Relaxed point defects in SrB5C2N2H3 (Pc)

Each is one defect in a periodic cell, named by the atoms that it adds and removes. Nearby atoms may have rearranged, and its site needn't be the most stable one. Unless it was free, the lattice is the bulk crystal's, which may come from another functional.

Be in place of one B atom (B39BeC16H24N16Sr8, charge -1), loosely relaxed in r2SCAN:
104
Lattice="-0.0015 5.2849 8.9743 0.0015 5.2849 -8.9743 -10.3732 5.2849 0.005" pbc="T T T"
H -5.15 7.861 -7.793
C -1.38 5.289 -6.753
N -9.142 10.546 -6.745
B -2.669 5.169 -6.009
B -0.071 5.252 -6.003
B -7.865 10.456 -6.003
H -8.726 7.901 -5.01
H -3.567 7.897 -5.017
H -6.751 7.999 -5.019
H -1.592 7.991 -5.021
C -2.667 4.839 -4.51
N -0.072 5.222 -4.503
B -7.759 8.46 -4.455
B -2.598 8.46 -4.459
C -7.854 10.121 -4.506
N -5.257 10.541 -4.506
B -3.973 5.167 -3.773
B -1.358 5.162 -3.753
B -9.161 10.43 -3.762
B -6.54 10.466 -3.765
H -7.735 8.002 -3.3
H -2.572 7.989 -3.305
Sr -10.312 7.826 -2.965
Sr -5.108 7.897 -2.944
Sr -10.314 13.193 -2.95
N -6.55 5.307 -2.268
C -3.989 5.28 -2.284
N -1.365 5.288 -2.273
C -9.158 10.55 -2.275
N -6.538 10.594 -2.285
C -3.977 10.571 -2.272
B -7.845 5.305 -1.493
B -2.678 5.296 -1.531
B -5.275 5.403 -1.526
B -0.079 5.394 -1.532
B -7.835 10.593 -1.533
B -2.668 10.595 -1.5
B -5.263 10.694 -1.527
H -4.166 2.589 -0.537
H -0.951 2.653 -0.545
H -9.349 7.842 -0.546
H -4.171 7.854 -0.537
H -6.148 7.951 -0.54
H -0.95 7.958 -0.548
H -9.347 13.146 -0.547
H -6.145 13.235 -0.531
C -0.075 0.443 -0.007
N -7.853 5.333 0.005
N -2.683 5.311 -0.043
C -5.274 5.731 -0.028
C -0.071 5.734 -0.04
B -10.356 7.39 0.025
B -5.18 7.395 0.023
N -7.821 10.615 -0.046
N -2.662 10.624 -0.003
C -5.244 11.025 -0.029
B -10.356 12.673 0.011
B -5.169 12.688 0.027
B -9.143 5.394 0.748
B -6.571 5.418 0.729
B -3.968 5.392 0.72
B -1.401 5.424 0.707
B -9.106 10.68 0.713
B -6.545 10.697 0.707
B -3.943 10.694 0.738
B -1.38 10.698 0.733
H -10.331 7.866 1.171
H -5.16 7.855 1.176
H -10.333 13.136 1.167
Sr -7.731 8.018 1.544
Sr -2.497 2.752 1.552
Sr -2.497 7.919 1.577
Sr -7.74 13.203 1.559
C -6.586 5.306 2.219
N -3.989 5.281 2.211
C -1.466 5.355 2.174
N -9.043 10.548 2.153
C -6.532 10.582 2.203
N -3.941 10.569 2.221
B -7.829 10.463 2.941
B -2.7 5.196 2.953
B -5.274 5.275 2.962
Be -0.047 5.262 2.982
B -5.238 10.562 2.966
H -8.722 7.914 3.96
H -3.561 7.907 3.972
H -6.748 8.012 3.953
H -1.587 7.991 3.976
C -2.676 4.83 4.467
B -7.756 8.478 4.516
B -2.592 8.463 4.529
C -7.856 10.139 4.464
N -5.255 10.543 4.472
N -0.081 5.186 4.59
B -3.971 5.163 5.206
B -6.552 10.472 5.214
B -1.36 5.146 5.26
B -9.164 10.425 5.252
H -7.733 8.012 5.67
H -2.576 8.012 5.687
Sr -5.13 7.892 6.033
N -1.372 5.284 6.748
C -9.153 10.539 6.745
B -0.082 5.38 7.475

Be in place of one B atom (B39BeC16H24N16Sr8, charge +1), loosely relaxed in r2SCAN:
104
Lattice="-0.0015 5.2849 8.9743 0.0015 5.2849 -8.9743 -10.3732 5.2849 0.005" pbc="T T T"
H -5.176 7.856 -7.755
C -1.372 5.419 -6.722
N -9.135 10.534 -6.7
B -2.662 5.229 -5.979
B -0.064 5.311 -5.965
B -7.85 10.454 -5.973
H -8.709 7.925 -5.004
H -6.734 8.022 -4.991
H -1.585 8.007 -4.973
H -3.56 7.926 -4.943
C -2.652 4.863 -4.488
N -0.061 5.277 -4.465
C -7.84 10.146 -4.475
N -5.247 10.547 -4.473
B -7.743 8.48 -4.432
B -2.579 8.481 -4.401
B -3.955 5.174 -3.739
B -1.354 5.207 -3.726
B -9.14 10.483 -3.735
B -6.533 10.478 -3.722
H -7.738 8.018 -3.281
H -2.555 8.036 -3.243
Sr -10.31 7.986 -3.054
Sr -5.11 7.918 -2.889
Sr -10.327 13.143 -2.92
N -6.513 5.265 -2.245
C -3.959 5.296 -2.246
N -1.347 5.323 -2.242
C -9.15 10.597 -2.246
N -6.54 10.601 -2.237
C -3.974 10.57 -2.242
B -7.789 5.283 -1.514
B -2.649 5.332 -1.488
B -5.241 5.399 -1.491
B -0.066 5.392 -1.495
B -7.84 10.603 -1.484
B -2.662 10.579 -1.489
B -5.263 10.697 -1.492
H -1.804 2.716 -1.013
Be -9.169 6.505 -0.724
H -1.15 2.699 -0.611
H -9.028 7.886 -0.646
H -4.173 2.587 -0.486
H -4.131 7.855 -0.509
H -0.942 7.864 -0.513
H -6.106 7.974 -0.486
H -9.334 13.057 -0.513
H -6.155 13.234 -0.5
C -0.055 0.158 -0.004
N -2.654 5.336 0.015
N -7.85 5.36 0.004
C -5.246 5.74 0.006
C -0.062 5.651 0.01
N -7.835 10.6 0.022
N -2.655 10.626 0.014
C -5.254 11.02 0.009
B -5.139 7.409 0.059
B -10.344 12.604 0.054
B -5.185 12.683 0.061
B -9.159 5.281 0.807
B -6.54 5.432 0.756
B -3.939 5.405 0.762
B -1.369 5.36 0.752
B -9.126 10.635 0.763
B -6.553 10.689 0.752
B -3.945 10.691 0.756
B -1.367 10.712 0.751
H -5.106 7.859 1.218
H -10.322 13.072 1.208
Sr -7.625 7.995 1.601
Sr -2.484 7.979 1.556
Sr -7.711 13.199 1.598
Sr -2.649 2.669 1.658
C -1.37 5.227 2.243
C -6.566 5.286 2.237
N -3.945 5.277 2.248
C -6.56 10.565 2.249
N -3.941 10.584 2.245
N -9.127 10.517 2.253
B -2.666 5.167 2.992
B -0.057 5.228 2.999
B -5.248 5.272 2.999
B -7.852 10.451 3.002
B -5.243 10.555 2.998
H -1.575 8.023 3.941
H -8.757 7.947 3.994
H -3.553 7.941 3.953
H -6.779 8.017 4.036
C -2.664 4.862 4.493
N -0.057 5.269 4.511
B -2.582 8.485 4.514
C -7.846 10.158 4.511
N -5.241 10.535 4.5
B -7.795 8.485 4.577
B -3.966 5.177 5.239
B -1.359 5.188 5.243
B -9.141 10.542 5.229
B -6.521 10.463 5.241
H -7.793 8.035 5.734
H -2.551 8.008 5.664
Sr -5.116 7.886 6.059
N -1.363 5.278 6.724
C -9.136 10.729 6.742
B -0.105 5.315 7.472

Be in place of one B atom (B39BeC16H24N16Sr8, atomic moments summing to 0.4 μB), loosely relaxed in r2SCAN:
104
Lattice="-0.0015 5.2849 8.9743 0.0015 5.2849 -8.9743 -10.3732 5.2849 0.005" pbc="T T T"
H -5.188 7.863 -7.764
C -1.371 5.374 -6.722
N -9.134 10.507 -6.692
B -2.662 5.216 -5.979
B -0.062 5.263 -5.96
B -7.848 10.453 -5.968
H -8.668 7.913 -5.005
H -6.696 8.04 -4.992
H -3.539 7.93 -4.943
H -1.563 8.016 -4.943
C -2.657 4.864 -4.485
N -0.06 5.231 -4.464
C -7.834 10.141 -4.471
N -5.246 10.549 -4.474
B -7.711 8.476 -4.425
B -2.568 8.494 -4.39
B -3.957 5.178 -3.741
B -1.351 5.195 -3.725
B -9.139 10.475 -3.733
B -6.531 10.481 -3.721
H -7.705 8.009 -3.278
H -2.561 8.061 -3.228
Sr -10.307 7.922 -3.101
Sr -5.097 7.916 -2.893
Sr -10.312 13.201 -2.853
N -6.514 5.258 -2.247
C -3.957 5.304 -2.249
N -1.346 5.319 -2.244
C -9.146 10.621 -2.249
N -6.537 10.613 -2.237
C -3.974 10.578 -2.245
B -7.793 5.273 -1.511
B -2.647 5.323 -1.492
B -5.241 5.39 -1.495
B -0.064 5.388 -1.502
B -7.839 10.618 -1.486
B -2.664 10.599 -1.491
B -5.26 10.7 -1.492
H -1.784 2.71 -1.027
H -1.114 2.666 -0.659
Be -9.226 6.529 -0.72
H -9.036 7.901 -0.636
H -4.181 2.595 -0.49
H -4.122 7.835 -0.511
H -0.955 7.862 -0.491
H -6.1 7.956 -0.489
H -9.349 13.07 -0.493
H -6.162 13.228 -0.516
C -0.054 0.143 -0.001
N -7.839 5.329 0.005
N -2.653 5.316 0.013
C -5.247 5.72 0
C -0.063 5.65 0.004
N -7.833 10.611 0.019
N -2.652 10.637 0.015
C -5.252 11.024 0.008
B -5.133 7.387 0.053
B -10.354 12.599 0.068
B -5.193 12.687 0.052
B -1.368 5.356 0.749
B -9.156 5.294 0.808
B -6.543 5.415 0.753
B -3.939 5.391 0.756
B -9.124 10.641 0.76
B -6.552 10.694 0.751
B -3.941 10.7 0.756
B -1.362 10.698 0.753
H -5.102 7.836 1.214
H -10.332 13.057 1.227
Sr -2.637 2.655 1.649
Sr -7.633 7.966 1.589
Sr -2.471 7.97 1.574
Sr -7.737 13.227 1.59
C -1.372 5.249 2.241
C -6.564 5.303 2.242
N -3.944 5.265 2.241
N -9.123 10.537 2.247
C -6.558 10.564 2.245
N -3.94 10.6 2.245
B -2.667 5.168 2.989
B -5.249 5.276 2.999
B -0.055 5.261 2.996
B -7.85 10.459 2.997
B -5.242 10.56 2.996
H -1.614 8.015 3.946
H -8.775 7.956 4.024
H -6.797 8.011 4.033
H -3.591 7.955 3.954
C -2.66 4.873 4.491
N -0.057 5.31 4.499
B -2.615 8.487 4.521
C -7.847 10.167 4.505
N -5.243 10.536 4.497
B -7.8 8.497 4.584
B -3.965 5.183 5.237
B -1.359 5.21 5.241
B -9.14 10.542 5.234
B -6.525 10.467 5.239
H -2.586 8.012 5.668
H -7.782 8.059 5.746
Sr -5.133 7.894 6.044
N -1.373 5.307 6.716
C -9.135 10.699 6.742
B -0.113 5.341 7.472
